Relaxed structures: Pna21 BiInO3(110) on Fm-3m PbS(100)

1 cell of BiInO3(110) on 4 of PbS(100), with [001] along [011]; the film is strained by +2.5% and +1.0% in the plane and −1.3% along its normal. The learned potential PET-MAD placed the film on the substrate, for up to three pairs of terminations. DFT then relaxed up to 6 Å on each side of the interface, with the rest of the substrate held and the rest of the film rigid, and the same atoms of each slab alone.

The interface (20 Bi, 20 In, 60 O, 32 Pb and 32 S atoms), relaxed in r2SCAN+rVV10:
164
Lattice="8.4066 0 0 0 8.4066 0 0 0 57.6" pbc="T T F"
S 0.006 0.008 7.141
S 4.209 0.008 7.141
Pb 2.106 2.104 7.095
Pb 6.309 2.104 7.095
S 0.006 4.211 7.141
S 4.209 4.211 7.141
Pb 2.106 6.307 7.095
Pb 6.309 6.307 7.095
S 2.107 2.099 9.872
S 6.31 2.099 9.872
Pb 0.003 4.201 9.916
Pb 4.206 4.201 9.916
S 2.107 6.302 9.872
S 6.31 6.302 9.872
Pb 0.003 8.404 9.916
Pb 4.206 8.404 9.916
S 0 0 13.025
S 4.203 0 13.025
Pb 2.102 2.102 13.025
Pb 6.305 2.102 13.025
S 0 4.203 13.025
S 4.203 4.203 13.025
Pb 2.102 6.305 13.025
Pb 6.305 6.305 13.025
Pb 0 0 15.997
Pb 4.203 0 15.997
S 2.102 2.102 15.997
S 6.305 2.102 15.997
Pb 0 4.203 15.997
Pb 4.203 4.203 15.997
S 2.102 6.305 15.997
S 6.305 6.305 15.997
S 0 0 18.97
S 4.203 0 18.97
Pb 2.102 2.102 18.97
Pb 6.305 2.102 18.97
S 0 4.203 18.97
S 4.203 4.203 18.97
Pb 2.102 6.305 18.97
Pb 6.305 6.305 18.97
Pb 0 0 21.942
Pb 4.203 0 21.942
S 2.102 2.102 21.942
S 6.305 2.102 21.942
Pb 0 4.203 21.942
Pb 4.203 4.203 21.942
S 2.102 6.305 21.942
S 6.305 6.305 21.942
S 0.011 0.016 24.916
S 4.186 0.009 24.928
Pb 2.091 6.398 24.901
Pb 2.095 2.093 24.959
Pb 6.29 2.092 24.978
Pb 6.291 6.368 25.015
S 4.207 4.237 25.096
S 8.399 4.226 25.1
S 2.16 2.108 27.723
S 6.289 2.217 27.833
Pb 4.248 4.184 27.84
Pb 8.282 4.229 27.839
S 6.339 6.286 27.845
S 2.09 6.401 27.828
Pb 4.195 0.088 28.027
Pb 8.271 0.057 27.976
O 0.438 8.2 30.303
O 3.43 8.268 30.296
Bi 1.982 6.756 30.508
Bi 1.878 2.143 30.82
O 1.861 4.218 31.631
O 3.942 2.38 31.669
O 8.125 2.356 31.724
In 8.109 0.241 32.243
In 4.118 0.249 32.269
O 6.093 8.087 32.27
In 3.969 4.339 32.399
In 8.266 4.346 32.382
O 1.879 0.719 32.597
O 3.543 6.451 32.687
O 6.076 4.605 32.783
O 8.255 6.421 32.845
Bi 6.326 6.561 33.896
Bi 6.405 2.409 34.162
O 7.687 0.607 34.384
O 4.112 0.833 34.363
O 8.273 3.55 34.351
O 3.328 3.899 34.352
Bi 2.17 1.817 34.596
Bi 2.219 6.136 34.594
O 4.076 6.295 35.684
O 1.885 8.155 35.691
O 7.608 6.247 35.959
O 6.073 3.518 36.087
In 4.036 4.141 36.346
In 8.246 8.366 36.34
In 8.244 4.173 36.356
In 4.038 8.352 36.361
O 1.87 4.796 36.619
O 3.398 2.062 36.748
O 6.072 0.194 37.003
O 8.295 2.023 37.027
Bi 6.379 2.158 38.094
Bi 6.403 6.403 38.124
O 8.308 7.503 38.35
O 3.369 7.808 38.335
O 7.594 4.46 38.407
O 4.105 4.772 38.392
Bi 2.172 1.675 38.639
Bi 2.183 5.838 38.621
O 4.093 1.834 39.702
O 1.869 3.668 39.731
O 7.608 1.788 40
O 6.073 7.465 40.127
In 4.038 3.892 40.402
In 8.246 3.906 40.38
In 4.036 8.088 40.386
In 8.244 8.12 40.397
O 1.87 0.337 40.659
O 3.398 6.009 40.789
O 6.072 4.141 41.044
O 8.295 5.971 41.067
Bi 6.379 6.106 42.135
Bi 6.403 1.944 42.164
O 7.594 0.001 42.448
O 4.105 0.313 42.433
O 8.308 3.044 42.39
O 3.369 3.349 42.375
Bi 2.183 1.379 42.662
Bi 2.172 5.622 42.679
O 4.093 5.781 43.743
O 1.869 7.616 43.772
O 7.608 5.735 44.04
O 6.073 3.006 44.167
In 4.036 3.629 44.426
In 8.244 3.661 44.437
In 4.038 7.839 44.442
In 8.246 7.853 44.42
O 1.87 4.284 44.699
O 3.398 1.549 44.829
O 6.078 8.153 44.988
O 8.256 1.524 45.137
Bi 6.303 1.665 46.053
Bi 6.344 5.933 46.177
O 4.153 4.248 46.426
O 3.618 7.269 46.432
O 7.466 3.956 46.451
O 8.226 7.048 46.454
Bi 2.164 1.289 46.837
Bi 2.341 5.465 46.804
O 4.084 1.482 47.81
O 1.827 3.201 47.963
O 6.093 6.797 48.269
In 8.136 3.448 48.377
In 4.125 3.502 48.446
O 7.571 1.322 48.478
In 0.02 7.53 48.507
O 1.957 8.175 48.486
In 4.018 7.661 48.559
O 3.509 5.503 48.754
O 8.256 5.371 49.221
O 6.066 3.648 49.271
Bi 6.389 5.79 50.131
O 4.877 8.397 50.279
Bi 6.575 1.097 50.437
O 7.645 7.693 50.454

The strained slab of Pna21 BiInO3(110) alone (20 Bi, 20 In and 60 O atoms), relaxed in r2SCAN+rVV10:
100
Lattice="8.4066 0 0 0 8.4066 0 0 0 33.6" pbc="T T F"
O 3.445 0.128 6.739
Bi 2.368 6.734 6.763
O 0.674 7.849 6.914
Bi 2.175 2.044 7.071
O 1.844 4.178 7.937
O 4.044 2.464 7.967
O 7.699 2.318 8.438
In 8.212 0.159 8.636
In 4.208 0.297 8.691
O 3.355 6.503 8.715
O 6.149 8.063 8.728
In 8.315 4.324 8.753
In 3.921 4.38 8.821
O 1.886 1.032 8.924
O 6.02 4.64 9.211
O 8.272 6.352 9.376
Bi 6.556 2.353 10.398
Bi 6.36 6.522 10.35
O 4.019 0.782 10.741
O 3.258 3.868 10.742
O 7.841 0.581 10.76
O 8.353 3.587 10.762
Bi 2.141 1.9 11.014
Bi 2.089 6.168 11.144
O 4.043 6.304 12.044
O 1.871 8.079 12.198
O 7.604 6.276 12.367
O 6.07 3.547 12.494
In 8.242 8.395 12.747
In 4.032 4.17 12.753
In 8.24 4.202 12.764
In 4.035 8.381 12.768
O 1.867 4.825 13.026
O 3.394 2.091 13.156
O 6.069 0.223 13.411
O 8.291 2.052 13.434
Bi 6.375 2.187 14.502
Bi 6.399 6.432 14.531
O 3.365 7.837 14.742
O 7.59 4.489 14.815
O 4.101 4.801 14.8
O 8.304 7.532 14.757
Bi 2.168 1.704 15.046
Bi 2.179 5.867 15.029
O 4.089 1.863 16.11
O 1.865 3.697 16.139
O 7.604 1.817 16.407
O 6.07 7.494 16.534
In 4.035 3.921 16.809
In 8.242 3.935 16.787
In 4.032 8.117 16.793
In 8.24 8.149 16.804
O 1.867 0.366 17.066
O 3.394 6.038 17.196
O 6.069 4.17 17.451
O 8.291 6 17.475
Bi 6.375 6.135 18.542
Bi 6.399 1.972 18.571
O 4.101 0.342 18.84
O 8.304 3.073 18.798
O 3.365 3.378 18.783
O 7.59 0.03 18.855
Bi 2.179 1.408 19.069
Bi 2.168 5.651 19.087
O 4.089 5.81 20.15
O 1.865 7.645 20.179
O 7.604 5.764 20.448
O 6.07 3.035 20.575
In 4.032 3.658 20.834
In 8.24 3.69 20.845
In 4.035 7.869 20.849
In 8.242 7.883 20.828
O 1.867 4.313 21.107
O 3.394 1.578 21.237
O 6.074 8.182 21.396
O 8.252 1.553 21.545
Bi 6.299 1.694 22.461
Bi 6.34 5.962 22.584
O 4.149 4.277 22.834
O 3.614 7.298 22.839
O 7.462 3.985 22.859
O 8.223 7.077 22.861
Bi 2.16 1.318 23.244
Bi 2.338 5.494 23.212
O 4.08 1.511 24.217
O 1.823 3.23 24.371
O 6.089 6.826 24.676
In 8.133 3.477 24.784
O 7.567 1.351 24.886
In 4.122 3.531 24.854
In 0.016 7.559 24.915
O 1.953 8.204 24.894
In 4.014 7.69 24.966
O 3.505 5.532 25.161
O 8.252 5.4 25.629
O 6.062 3.677 25.678
Bi 6.386 5.819 26.538
O 4.873 0.019 26.686
Bi 6.571 1.126 26.845
O 7.642 7.722 26.861

The interface (20 Bi, 20 In, 60 O, 32 Pb and 32 S atoms), relaxed in r2SCAN+rVV10:
164
Lattice="8.4066 0 0 0 8.4066 0 0 0 57.6" pbc="T T F"
Pb 2.106 2.104 7.106
Pb 6.309 2.104 7.106
Pb 2.106 6.307 7.106
Pb 6.309 6.307 7.106
S 0.006 0.008 7.152
S 4.209 0.008 7.152
S 0.006 4.211 7.152
S 4.209 4.211 7.152
S 2.107 2.099 9.883
S 6.31 2.099 9.883
Pb 0.003 4.201 9.927
Pb 4.206 4.201 9.927
S 2.107 6.302 9.883
S 6.31 6.302 9.883
Pb 0.003 8.404 9.927
Pb 4.206 8.404 9.927
S 0 0 13.036
S 4.203 0 13.036
Pb 2.102 2.102 13.036
Pb 6.305 2.102 13.036
S 0 4.203 13.036
S 4.203 4.203 13.036
Pb 2.102 6.305 13.036
Pb 6.305 6.305 13.036
Pb 0 0 16.008
Pb 4.203 0 16.008
S 2.102 2.102 16.008
S 6.305 2.102 16.008
Pb 0 4.203 16.008
Pb 4.203 4.203 16.008
S 2.102 6.305 16.008
S 6.305 6.305 16.008
S 0 0 18.98
S 4.203 0 18.98
Pb 2.102 2.102 18.98
Pb 6.305 2.102 18.98
S 0 4.203 18.98
S 4.203 4.203 18.98
Pb 2.102 6.305 18.98
Pb 6.305 6.305 18.98
Pb 0 0 21.953
Pb 4.203 0 21.953
S 2.102 2.102 21.953
S 6.305 2.102 21.953
Pb 0 4.203 21.953
Pb 4.203 4.203 21.953
S 2.102 6.305 21.953
S 6.305 6.305 21.953
S 4.222 4.224 24.937
Pb 2.155 6.302 24.882
Pb 2.165 2.103 25.008
Pb 6.244 2.092 25.006
Pb 6.253 6.312 25.025
S 4.204 8.389 24.996
S 0.029 0.014 25.111
S 0.012 4.191 25.073
S 2.201 6.274 27.712
Pb 8.279 0.013 27.828
S 2.236 2.147 27.812
S 6.422 2.086 27.842
Pb 8.296 4.167 27.79
S 6.412 6.315 27.856
Pb 4.226 4.245 28.074
Pb 4.119 8.405 28.144
O 3.605 4.887 30.282
O 3.059 8.015 30.29
Bi 1.984 6.186 30.444
Bi 1.476 1.889 30.808
O 1.338 3.916 31.643
O 7.683 1.992 31.731
O 3.423 2.046 31.774
In 3.645 4.095 32.236
O 5.723 7.782 32.226
In 3.727 8.35 32.251
In 7.809 4.049 32.38
In 7.718 8.376 32.422
O 1.397 0.383 32.538
O 3.052 6.237 32.668
O 5.705 4.307 32.831
O 7.837 6.174 32.877
Bi 5.917 6.292 33.929
Bi 5.93 2.175 34.166
O 3.718 0.549 34.342
O 2.995 3.67 34.28
O 7.147 0.307 34.44
O 7.853 3.243 34.351
Bi 1.828 1.595 34.54
Bi 1.812 5.868 34.544
O 1.46 7.922 35.64
O 3.657 6.04 35.668
O 7.186 5.985 35.949
O 5.651 3.256 36.076
In 3.614 3.879 36.335
In 7.822 3.91 36.346
In 7.824 8.103 36.329
In 3.616 8.089 36.351
O 1.448 4.534 36.608
O 2.975 1.799 36.738
O 7.873 1.761 37.017
O 5.65 8.338 36.993
Bi 5.956 1.896 38.084
Bi 5.981 6.14 38.113
O 7.885 7.241 38.34
O 2.946 7.546 38.325
O 7.172 4.198 38.397
O 3.682 4.51 38.382
Bi 1.75 1.413 38.629
Bi 1.76 5.576 38.611
O 3.67 1.571 39.692
O 1.447 3.406 39.721
O 7.186 1.525 39.989
O 5.651 7.203 40.117
In 3.616 3.63 40.391
In 7.824 3.644 40.37
In 3.614 7.826 40.376
In 7.822 7.858 40.387
O 1.448 0.074 40.649
O 2.975 5.746 40.779
O 5.65 3.878 41.034
O 7.873 5.708 41.057
Bi 5.956 5.843 42.125
Bi 5.981 1.681 42.154
O 3.682 0.051 42.422
O 7.885 2.781 42.38
O 2.946 3.086 42.365
O 7.172 8.145 42.438
Bi 1.76 1.117 42.652
Bi 1.75 5.36 42.669
O 3.67 5.519 43.732
O 1.447 7.353 43.761
O 7.186 5.473 44.03
O 5.651 2.744 44.157
In 3.614 3.366 44.416
In 7.822 3.398 44.427
In 3.616 7.577 44.432
In 7.824 7.591 44.41
O 1.448 4.021 44.689
O 2.975 1.287 44.819
O 7.846 1.243 45.115
O 5.649 7.821 45.083
Bi 5.93 1.39 46.142
Bi 6.032 5.626 46.238
O 3.698 4.061 46.387
O 2.93 7.093 46.353
O 7.212 3.691 46.508
O 7.843 6.811 46.486
Bi 1.765 5.128 46.706
Bi 1.771 0.986 46.785
O 1.506 2.97 47.846
O 3.704 1.14 47.872
O 7.074 1.007 48.148
In 3.634 3.284 48.383
O 5.465 6.645 48.373
In 3.466 7.282 48.394
In 7.894 3.204 48.523
In 8.037 7.395 48.542
O 1.554 8.06 48.639
O 2.89 5.263 48.73
O 5.553 3.521 49.107
O 7.792 5.277 49.056
Bi 6.028 5.519 50.116
Bi 6.191 1.166 50.151
O 7.779 2.381 50.432
O 7.066 7.619 50.384

The strained slab of Pna21 BiInO3(110) alone (20 Bi, 20 In and 60 O atoms), relaxed in r2SCAN+rVV10:
100
Lattice="8.4066 0 0 0 8.4066 0 0 0 33.6" pbc="T T F"
O 3.602 4.903 6.751
O 2.882 8.069 6.795
Bi 2.011 6.12 7.032
Bi 1.839 1.785 7.078
O 3.613 2.014 8.117
O 1.367 3.763 8.082
O 7.128 2.016 8.454
O 5.767 7.642 8.565
In 3.71 4.085 8.667
In 3.833 8.297 8.651
O 1.289 0.645 8.812
In 7.854 3.997 8.804
In 7.693 8.401 8.792
O 2.879 6.272 9.037
O 5.729 4.322 9.332
O 7.918 6.149 9.296
Bi 6.002 6.288 10.392
Bi 6.003 2.149 10.486
O 3.663 0.481 10.703
O 3.017 3.594 10.677
O 7.172 0.21 10.831
O 7.928 3.231 10.793
Bi 1.854 1.664 10.954
Bi 1.743 5.897 11.05
O 3.663 6.037 12.056
O 1.471 7.868 12.094
O 7.211 5.993 12.368
O 5.676 3.263 12.495
In 7.848 8.111 12.749
In 3.639 3.886 12.755
In 7.846 3.918 12.765
In 3.641 8.097 12.77
O 1.473 4.541 13.028
O 3 1.807 13.158
O 7.898 1.769 13.436
O 5.675 8.345 13.412
Bi 5.981 1.904 14.504
Bi 6.005 6.148 14.533
O 2.971 7.553 14.744
O 7.196 4.206 14.816
O 3.707 4.518 14.801
O 7.91 7.248 14.759
Bi 1.775 1.42 15.048
Bi 1.785 5.583 15.031
O 3.695 1.579 16.111
O 1.471 3.414 16.14
O 7.211 1.533 16.409
O 5.676 7.21 16.536
In 3.641 3.637 16.811
In 7.848 3.651 16.789
In 3.639 7.834 16.795
In 7.846 7.865 16.806
O 1.473 0.082 17.068
O 3 5.754 17.198
O 5.675 3.886 17.453
O 7.898 5.716 17.477
Bi 5.981 5.851 18.544
Bi 6.005 1.689 18.573
O 3.707 0.058 18.842
O 7.91 2.789 18.799
O 2.971 3.094 18.784
O 7.196 8.153 18.857
Bi 1.785 1.124 19.071
Bi 1.775 5.368 19.088
O 3.695 5.526 20.152
O 1.471 7.361 20.181
O 7.211 5.481 20.449
O 5.676 2.751 20.576
In 3.639 3.374 20.835
In 7.846 3.406 20.846
In 7.848 7.599 20.829
In 3.641 7.585 20.851
O 1.473 4.029 21.108
O 3 1.295 21.238
O 7.871 1.251 21.535
O 5.674 7.829 21.502
Bi 5.954 1.397 22.561
Bi 6.056 5.634 22.657
O 3.723 4.068 22.806
O 2.955 7.101 22.772
O 7.237 3.699 22.927
O 7.867 6.819 22.906
Bi 1.79 5.136 23.125
Bi 1.795 0.994 23.205
O 3.729 1.148 24.292
O 1.53 2.977 24.265
O 7.098 1.014 24.567
In 3.659 3.291 24.803
O 5.489 6.652 24.792
In 3.49 7.289 24.813
In 7.918 3.212 24.942
In 8.061 7.403 24.961
O 2.915 5.27 25.149
O 1.579 8.068 25.058
O 5.578 3.529 25.526
O 7.817 5.285 25.475
Bi 6.052 5.527 26.536
Bi 6.216 1.173 26.571
O 7.091 7.626 26.803
O 7.804 2.389 26.851

The interface (20 Bi, 20 In, 60 O, 32 Pb and 32 S atoms), relaxed in r2SCAN+rVV10:
164
Lattice="8.4066 0 0 0 8.4066 0 0 0 57.6" pbc="T T F"
Pb 2.106 2.104 6.825
Pb 6.309 2.104 6.825
Pb 2.106 6.307 6.825
Pb 6.309 6.307 6.825
S 0.006 0.008 6.872
S 4.209 0.008 6.872
S 0.006 4.211 6.872
S 4.209 4.211 6.872
S 2.107 2.099 9.603
S 6.31 2.099 9.603
Pb 0.003 4.201 9.646
Pb 4.206 4.201 9.646
S 2.107 6.302 9.603
S 6.31 6.302 9.603
Pb 0.003 8.404 9.646
Pb 4.206 8.404 9.646
S 0 0 12.755
S 4.203 0 12.755
Pb 2.102 2.102 12.755
Pb 6.305 2.102 12.755
S 0 4.203 12.755
S 4.203 4.203 12.755
Pb 2.102 6.305 12.755
Pb 6.305 6.305 12.755
Pb 0 0 15.728
Pb 4.203 0 15.728
S 2.102 2.102 15.728
S 6.305 2.102 15.728
Pb 0 4.203 15.728
Pb 4.203 4.203 15.728
S 2.102 6.305 15.728
S 6.305 6.305 15.728
S 0 0 18.7
S 4.203 0 18.7
Pb 2.102 2.102 18.7
Pb 6.305 2.102 18.7
S 0 4.203 18.7
S 4.203 4.203 18.7
Pb 2.102 6.305 18.7
Pb 6.305 6.305 18.7
Pb 0 0 21.672
Pb 4.203 0 21.672
S 2.102 2.102 21.672
S 6.305 2.102 21.672
Pb 0 4.203 21.672
Pb 4.203 4.203 21.672
S 2.102 6.305 21.672
S 6.305 6.305 21.672
Pb 6.319 2.085 24.545
S 8.399 0.003 24.726
S 8.389 4.202 24.735
Pb 2.01 6.309 24.685
S 4.186 0.008 24.819
Pb 2.026 2.083 24.813
S 4.2 4.201 24.795
Pb 6.346 6.306 24.772
S 6.436 2.067 27.341
Pb 4.068 4.231 27.522
S 2.221 6.294 27.547
S 2.095 2.196 27.628
S 6.291 6.37 27.552
Pb 4.15 8.254 27.553
Pb 8.343 4.059 27.79
Pb 8.223 8.367 27.959
Bi 5.968 2.09 29.984
O 7.166 0.379 30.089
O 7.593 3.375 30.104
Bi 1.321 5.904 30.709
O 3.38 5.954 31.516
O 1.412 7.876 31.473
O 7.702 6.033 31.732
O 5.491 3.336 32.035
In 7.721 8.174 32.016
In 7.661 3.886 32.158
In 3.406 8.042 32.228
In 3.498 3.873 32.292
O 1.39 4.35 32.368
O 3.105 1.766 32.677
O 5.473 8.326 32.667
O 7.658 1.771 32.813
Bi 5.76 1.829 33.857
Bi 5.942 6.208 33.938
O 7.122 4.318 34.226
O 7.724 7.392 34.154
O 2.764 7.586 34.194
O 3.552 4.59 34.268
Bi 1.658 1.448 34.419
Bi 1.618 5.581 34.482
O 1.318 3.469 35.534
O 3.502 1.595 35.573
O 7.04 1.559 35.807
O 5.505 7.236 35.934
In 3.47 3.663 36.209
In 7.678 3.677 36.187
In 3.468 7.859 36.193
In 7.676 7.891 36.204
O 1.302 0.108 36.466
O 2.83 5.78 36.596
O 5.504 3.912 36.851
O 7.727 5.742 36.875
Bi 5.81 5.877 37.942
Bi 5.835 1.714 37.971
O 3.537 0.084 38.24
O 7.739 2.815 38.198
O 2.801 3.12 38.183
O 7.026 8.179 38.255
Bi 1.614 1.15 38.469
Bi 1.604 5.393 38.487
O 3.525 5.552 39.55
O 1.301 7.386 39.579
O 7.04 5.506 39.848
O 5.505 2.777 39.975
In 3.468 3.4 40.234
In 7.676 3.432 40.245
In 3.47 7.61 40.249
In 7.678 7.624 40.228
O 1.302 4.055 40.507
O 2.83 1.32 40.637
O 7.727 1.282 40.915
O 5.504 7.859 40.892
Bi 5.81 1.417 41.983
Bi 5.835 5.662 42.012
O 7.739 6.762 42.238
O 2.801 7.067 42.223
O 7.026 3.719 42.296
O 3.537 4.031 42.281
Bi 1.604 0.934 42.527
Bi 1.614 5.097 42.51
O 3.525 1.093 43.59
O 1.301 2.927 43.619
O 7.04 1.047 43.888
O 5.505 6.724 44.015
In 3.47 3.151 44.29
In 7.678 3.165 44.268
In 3.468 7.347 44.274
In 7.676 7.379 44.285
O 1.302 8.002 44.547
O 2.83 5.268 44.677
O 5.517 3.385 44.939
O 7.75 5.237 44.907
Bi 5.854 1.228 46.017
Bi 5.865 5.379 46.069
O 7.777 2.268 46.229
O 2.855 2.598 46.276
O 6.987 7.669 46.279
O 3.544 7.879 46.304
Bi 1.722 0.569 46.547
Bi 1.598 4.959 46.563
O 3.527 5.066 47.536
O 1.26 6.945 47.623
O 7.299 5.038 47.82
O 5.633 2.411 48.123
In 7.756 2.946 48.232
In 3.523 2.965 48.266
In 7.621 7.173 48.252
In 3.476 6.991 48.509
O 3.516 0.755 48.749
O 1.302 3.565 48.752
O 7.597 0.84 48.954
O 5.596 7.343 48.956
Bi 5.481 0.898 49.759
O 2.585 6.267 50.223
O 3.72 3.392 50.272
Bi 2.006 4.393 50.7

The strained slab of Pna21 BiInO3(110) alone (20 Bi, 20 In and 60 O atoms), relaxed in r2SCAN+rVV10:
100
Lattice="8.4066 0 0 0 8.4066 0 0 0 34.56" pbc="T T F"
Bi 6.206 2.445 6.836
O 6.777 0.573 7.325
O 7.924 3.444 7.261
Bi 1.268 5.949 7.758
O 3.387 6.005 8.566
O 1.389 7.908 8.566
O 5.497 3.285 8.77
O 7.714 6.084 8.761
In 7.68 8.253 9.034
In 3.541 3.906 9.295
In 7.72 3.886 9.266
In 3.413 8.077 9.275
O 1.423 4.439 9.404
O 3.1 1.808 9.7
O 5.454 8.31 9.911
O 7.719 1.784 9.98
Bi 5.794 1.88 10.953
Bi 5.913 6.273 10.989
O 7.741 7.369 11.211
O 2.783 7.568 11.24
O 7.045 4.249 11.253
O 3.569 4.578 11.294
Bi 1.662 1.475 11.445
Bi 1.645 5.623 11.502
O 3.535 1.6 12.61
O 1.311 3.455 12.565
O 7.034 1.569 12.847
O 5.499 7.246 12.974
In 3.464 3.673 13.249
In 7.672 3.687 13.227
In 3.462 7.869 13.233
In 7.67 7.901 13.244
O 1.296 0.117 13.506
O 2.824 5.79 13.636
O 5.498 3.921 13.891
O 7.721 5.751 13.915
Bi 5.829 1.724 15.011
Bi 5.805 5.886 14.982
O 7.734 2.824 15.238
O 2.795 3.129 15.222
O 3.531 0.094 15.28
O 7.02 8.188 15.295
Bi 1.609 1.16 15.509
Bi 1.598 5.403 15.527
O 3.519 5.562 16.59
O 1.295 7.396 16.619
O 7.034 5.516 16.887
O 5.499 2.787 17.015
In 3.462 3.41 17.273
In 7.67 3.441 17.284
In 3.464 7.62 17.289
In 7.672 7.634 17.267
O 1.296 4.065 17.547
O 2.824 1.33 17.676
O 5.498 7.869 17.931
O 7.721 1.292 17.955
Bi 5.805 1.427 19.022
Bi 5.829 5.671 19.052
O 7.02 3.729 19.335
O 3.531 4.041 19.32
O 7.734 6.772 19.278
O 2.795 7.077 19.263
Bi 1.609 5.107 19.549
Bi 1.598 0.944 19.567
O 3.519 1.103 20.63
O 1.295 2.937 20.659
O 7.034 1.057 20.928
O 5.499 6.734 21.055
In 3.464 3.161 21.329
In 7.672 3.175 21.308
In 3.462 7.357 21.314
In 7.67 7.389 21.325
O 1.296 8.012 21.587
O 2.824 5.277 21.717
O 7.744 5.247 21.947
O 5.511 3.395 21.979
Bi 5.848 1.238 23.057
Bi 5.859 5.388 23.108
O 7.771 2.277 23.269
O 2.849 2.608 23.316
O 6.981 7.679 23.319
O 3.538 7.889 23.344
Bi 1.716 0.579 23.586
Bi 1.592 4.969 23.603
O 3.521 5.076 24.576
O 1.254 6.955 24.663
O 7.293 5.048 24.859
O 5.628 2.421 25.163
In 3.518 2.975 25.306
In 7.75 2.956 25.272
In 7.615 7.182 25.291
In 3.471 7.001 25.548
O 3.51 0.765 25.788
O 1.296 3.575 25.791
O 7.591 0.85 25.994
O 5.59 7.352 25.996
Bi 5.475 0.908 26.799
O 3.714 3.402 27.312
O 2.579 6.277 27.263
Bi 2 4.403 27.74
